Relaxed point defects in Sr2CN2F2 (Cmce)

Each is one defect in a periodic cell, named by the atoms that it adds and removes. Nearby atoms may have rearranged, and its site needn't be the most stable one. Unless it was free, the lattice is the bulk crystal's, which may come from another functional.

C in place of one F atom (C13F23N24Sr24, charge -3), relaxed in r2SCAN+rVV10:
84
Lattice="0 0 11.5502 -6.1706 -8.6695 5.7751 6.1706 -8.6695 5.7751" pbc="T T T"
N -0.087 -2.047 1.978
C -0.02 -2.895 2.865
N 0.044 -3.753 3.752
F 3.081 -4.372 4.32
F -3.057 -4.325 4.294
N 0.095 -6.632 4.881
N -0.091 -0.897 4.937
Sr 1.669 -8.657 5.77
C 0.064 -5.771 5.765
Sr -1.659 -2.912 5.777
Sr 1.668 -2.873 5.765
Sr -1.767 -8.604 5.855
N 0.085 -4.884 6.624
F -3.083 -10.361 7.214
F 3.084 -10.091 7.222
C -3.089 -7.244 7.221
F 3.086 -7.134 7.213
N 0.299 -7.826 7.823
N -0.008 -2.019 7.777
Sr -4.408 -8.606 8.583
Sr -1.782 -5.863 8.586
Sr -1.662 -11.55 8.66
Sr 1.673 -11.566 8.681
C 0.159 -8.685 8.684
Sr 4.504 -8.65 8.662
Sr 1.646 -5.757 8.652
C 0.033 -2.875 8.668
N 0.029 -9.555 9.558
N 0.069 -3.724 9.556
F 3.086 -10.152 10.111
F 3.067 -7.256 10.122
F 3.092 -4.372 10.109
F -3.05 -10.19 10.151
F -3.144 -7.265 10.334
N -0.072 -12.397 10.654
N 0.055 -6.675 10.701
N -0.034 -0.887 10.651
C -0.035 -11.547 11.541
Sr -1.673 -8.661 11.528
Sr 1.668 -8.685 11.539
Sr -1.672 -2.895 11.529
Sr 1.777 -14.538 11.625
Sr -1.646 -14.422 11.559
C 6.119 -8.68 11.562
C 0.022 -5.792 11.556
Sr 1.66 -2.883 11.551
N -0.294 -16.497 12.386
N 0.005 -10.689 12.431
N -0.007 -4.908 12.419
F -3.088 -12.926 12.994
F 3.087 -12.757 12.991
F -3.085 -10.066 12.99
F 3.082 -10.034 12.995
F -3.089 -7.175 12.993
F 3.087 -7.209 12.99
F 3.084 -4.384 12.993
N -0.084 -13.552 13.585
N 0.012 -7.791 13.562
C -0.066 -14.439 14.444
Sr 1.66 -11.584 14.436
Sr -1.675 -11.54 14.444
C 0.048 -8.68 14.421
Sr 4.501 -8.685 14.443
Sr -1.658 -5.775 14.439
Sr 1.676 -5.792 14.443
Sr -4.497 -8.664 14.458
N -0.1 -15.3 15.328
N 0.083 -9.568 15.271
F -3.025 -7.261 15.647
F -3.126 -10.191 15.835
F 3.049 -12.992 15.922
F 3.091 -10.153 15.871
F 3.101 -7.255 15.865
N -0.054 -12.422 16.459
Sr -1.678 -14.46 17.314
Sr 1.655 -14.447 17.315
C 0.015 -11.563 17.345
C 6.009 -8.686 17.299
N -0.01 -16.46 18.196
N 0.088 -10.715 18.232
F 3.086 -12.964 18.765
N 0.007 -13.577 19.34
C -0.025 -14.461 20.203
N -0.061 -15.345 21.057

C in place of one F atom (C13F23N24Sr24, charge +2, atomic moments summing to 0.7 μB), relaxed in r2SCAN+rVV10:
84
Lattice="0 0 11.5502 -6.1706 -8.6695 5.7751 6.1706 -8.6695 5.7751" pbc="T T T"
N 0.005 -1.937 1.995
C 0.016 -2.827 2.862
N 0.037 -3.701 3.727
F -3.002 -4.244 4.244
F 3.058 -4.341 4.324
N -0.005 -6.636 4.903
N -0.027 -0.909 4.973
C 0.015 -5.771 5.783
Sr -1.631 -2.885 5.795
C -0.004 -0.006 5.816
Sr 1.687 -2.922 5.853
C -4.95 -7.986 6.447
N 0.036 -4.905 6.665
F 3.098 -10.064 7.205
F 3.102 -7.212 7.223
F -3.042 -4.407 7.208
F -3.072 -10.033 7.294
N -0.246 -7.786 7.759
N 0.036 -1.985 7.834
Sr 1.673 -11.501 8.606
C -0.113 -8.647 8.639
Sr -1.649 -11.567 8.66
Sr 4.417 -8.707 8.747
Sr 1.712 -5.793 8.687
Sr -1.566 -5.678 8.736
C 0.043 -2.864 8.697
Sr -4.464 -8.87 8.986
N 0.027 -9.505 9.512
N 0.046 -3.735 9.575
F -3.012 -7.25 10.011
F 3.07 -10.156 10.14
F 3.099 -7.25 10.135
F -3.074 -4.359 10.102
F -2.987 -10.215 10.235
N -0.034 -12.369 10.632
N -0.094 -0.942 10.606
N 0.046 -6.63 10.687
Sr 1.678 -14.124 11.353
Sr -1.763 -14.382 11.52
C -0.015 -11.527 11.538
Sr 1.683 -8.669 11.562
Sr -1.608 -8.647 11.576
C 0.035 -5.763 11.564
Sr 1.735 -2.974 11.597
Sr -1.711 -2.936 11.576
N -0.061 -16.5 12.404
N 0.01 -10.696 12.444
N 0.022 -4.892 12.439
F -3.067 -12.98 13.035
F -3.046 -10.064 13.008
F 3.085 -10.129 12.99
F -3.054 -7.173 12.959
F 3.094 -7.192 12.979
N 0.048 -13.681 13.464
N 0.021 -7.802 13.574
C 0.056 -14.545 14.346
Sr 1.694 -11.573 14.446
C -0.001 -8.676 14.443
Sr 4.444 -8.661 14.382
Sr -4.43 -8.615 14.367
Sr -1.63 -5.752 14.405
Sr 1.684 -5.786 14.436
Sr -1.679 -11.56 14.454
N 0.058 -15.424 15.216
N -0.021 -9.553 15.313
F -3.053 -13.044 15.894
F -3.174 -10.139 15.887
F 3.109 -10.143 15.882
F 3.089 -7.257 15.882
F -3.078 -7.153 15.912
N 0.022 -12.477 16.422
C -5.849 -8.803 17.19
Sr -1.677 -8.72 17.246
Sr -1.652 -14.451 17.324
Sr 1.701 -14.442 17.298
C 0.009 -11.598 17.292
Sr 1.666 -8.668 17.308
N 0.023 -16.444 18.204
N -0.007 -10.718 18.157
F -3.036 -12.994 18.785
F 3.068 -12.981 18.758
N 0.035 -13.63 19.379
C 0.008 -14.486 20.263
N -0.01 -15.345 21.16

C in place of one F atom (C13F23N24Sr24, charge -2, atomic moments summing to 0.3 μB), loosely relaxed in r2SCAN+rVV10:
84
Lattice="0 0 11.5502 -6.1706 -8.6695 5.7751 6.1706 -8.6695 5.7751" pbc="T T T"
N -0.054 -2.034 2.05
C 0 -2.899 2.923
N 0.055 -3.769 3.798
F -3.044 -4.338 4.3
F 3.118 -4.392 4.382
N 0.052 -6.639 4.894
N -0.006 -0.869 4.916
Sr -1.836 -8.608 5.82
C 0.038 -5.78 5.777
Sr -1.653 -2.886 5.775
Sr 1.686 -2.88 5.815
C -4.589 -8.408 6.051
N 0.036 -4.911 6.655
F 3.061 -10.055 7.235
F 3.059 -7.187 7.226
F -2.865 -10.221 7.385
N 0.008 -7.793 7.819
N -0.01 -2.049 7.754
Sr -4.472 -8.692 8.593
Sr 4.55 -8.642 8.607
C 0.003 -2.909 8.64
Sr -1.61 -11.631 8.738
Sr 1.709 -11.549 8.659
C 0.024 -8.669 8.686
Sr 1.681 -5.758 8.686
Sr -1.662 -5.748 8.668
N 0.013 -3.783 9.51
N 0.035 -9.542 9.559
F 3.11 -10.134 10.102
F -3.061 -7.253 10.108
F 3.103 -7.245 10.107
F 3.064 -4.338 10.14
F -3.048 -10.173 10.166
N -0.305 -0.915 10.618
N 0.048 -12.442 10.697
N 0.026 -6.64 10.693
Sr 1.729 -14.544 11.533
Sr 1.687 -8.662 11.54
C 0.04 -5.751 11.55
Sr -1.701 -2.807 11.481
Sr -1.61 -14.538 11.579
C 0.015 -11.566 11.561
Sr -1.686 -8.656 11.585
C 6.169 -8.666 11.564
Sr 1.653 -2.703 11.615
N 0.013 -16.472 12.423
N -0.016 -10.685 12.426
N 0.05 -4.867 12.408
F -3.063 -12.981 13.009
F 3.096 -12.923 12.994
F -3.106 -10.05 13.043
F 3.061 -10.093 12.98
F -3.087 -7.162 12.966
F 3.088 -7.19 12.989
N -0.017 -13.558 13.59
N 0.03 -7.784 13.561
Sr -1.613 -5.702 14.349
Sr 1.632 -11.577 14.412
C -0.02 -8.654 14.438
C -0.009 -14.432 14.461
Sr -1.696 -11.55 14.461
Sr 4.472 -8.722 14.493
Sr 1.703 -5.77 14.454
Sr -4.531 -8.641 14.618
N -0.01 -15.291 15.346
N -0.066 -9.525 15.307
F -2.871 -7.152 15.673
F 3.057 -13.034 15.859
F -3.062 -10.174 15.876
F 2.915 -10.168 15.853
F 3.059 -7.254 15.885
N -0.024 -12.408 16.456
C -5.852 -8.776 17.216
Sr 1.671 -14.457 17.315
Sr -1.683 -14.422 17.334
C 0.021 -11.542 17.337
Sr 1.626 -8.665 17.32
N -0.001 -16.462 18.211
N 0.066 -10.685 18.219
F 3.084 -12.942 18.731
F -3.079 -12.978 18.806
N 0.036 -13.559 19.313
C -0.003 -14.431 20.187
N -0.043 -15.295 21.061

C in place of one N atom (C13F24N23Sr24, charge -1), relaxed in r2SCAN+rVV10:
84
Lattice="0 0 11.5502 -6.1706 -8.6695 5.7751 6.1706 -8.6695 5.7751" pbc="T T T"
N 0.001 -2.084 2.032
C 0 -2.94 2.914
N -0.001 -3.801 3.802
F -3.085 -4.369 4.323
F 3.089 -4.369 4.323
N -0.002 -6.67 4.9
N -0.001 -0.874 4.891
Sr -1.679 -8.661 5.782
Sr 1.679 -8.664 5.781
C 0.001 -5.8 5.775
Sr -1.674 -2.89 5.774
Sr 1.675 -2.892 5.773
C 0.001 -0.006 5.769
N 0.003 -4.931 6.649
F -3.06 -10.088 7.228
F 3.06 -10.09 7.23
F -3.014 -7.178 7.228
F 3.014 -7.177 7.223
N 0.003 -7.794 7.801
N 0.001 -2.06 7.753
Sr -4.508 -8.649 8.626
Sr 4.509 -8.646 8.623
C 0 -2.922 8.635
Sr -1.673 -11.559 8.667
Sr 1.673 -11.56 8.67
C 0.001 -8.666 8.672
Sr -1.674 -5.764 8.678
Sr 1.676 -5.768 8.68
N -0.001 -9.539 9.544
N 0 -3.792 9.511
F -3.079 -10.153 10.116
F 3.082 -10.152 10.112
F -3.08 -7.247 10.109
F 3.082 -7.248 10.114
F -3.086 -4.352 10.116
F 3.085 -4.351 10.114
N -0.004 -0.951 10.592
N 0 -12.43 10.678
N -0.001 -6.661 10.681
C 0.001 -11.557 11.548
Sr -1.652 -2.84 11.537
Sr 1.651 -2.84 11.538
C 0 -0.051 11.497
Sr -1.661 -14.493 11.569
Sr 1.665 -14.494 11.568
Sr -1.682 -8.67 11.554
Sr 1.682 -8.673 11.55
C 0 -5.785 11.552
C 0.004 -16.481 12.411
N 0.002 -10.68 12.418
N 0.002 -4.913 12.422
F -3.092 -12.971 12.999
F 3.092 -12.969 12.997
F -3.089 -10.08 13.002
F 3.088 -10.081 13.004
F -3.091 -7.191 12.998
F 3.087 -7.19 12.993
N 0.002 -13.528 13.608
N 0.002 -7.796 13.559
Sr -1.676 -11.56 14.432
Sr 1.676 -11.562 14.434
C 0 -8.667 14.434
Sr -1.671 -5.777 14.431
Sr 1.672 -5.778 14.434
C 0.001 -14.404 14.477
Sr -4.52 -8.691 14.482
Sr 4.518 -8.688 14.479
N -0.002 -9.537 15.307
N 0 -15.264 15.362
F -3.045 -10.143 15.89
F 3.047 -10.142 15.887
F -3.06 -7.252 15.864
F 3.06 -7.253 15.868
N -0.002 -12.396 16.46
Sr -1.671 -14.442 17.327
Sr 1.673 -14.444 17.326
C 0.001 -11.528 17.334
N 0.002 -16.478 18.197
N 0.003 -10.658 18.21
F -3.096 -12.965 18.771
F 3.094 -12.963 18.769
N 0.002 -13.534 19.303
C 0 -14.421 20.164
N -0.001 -15.303 21.021
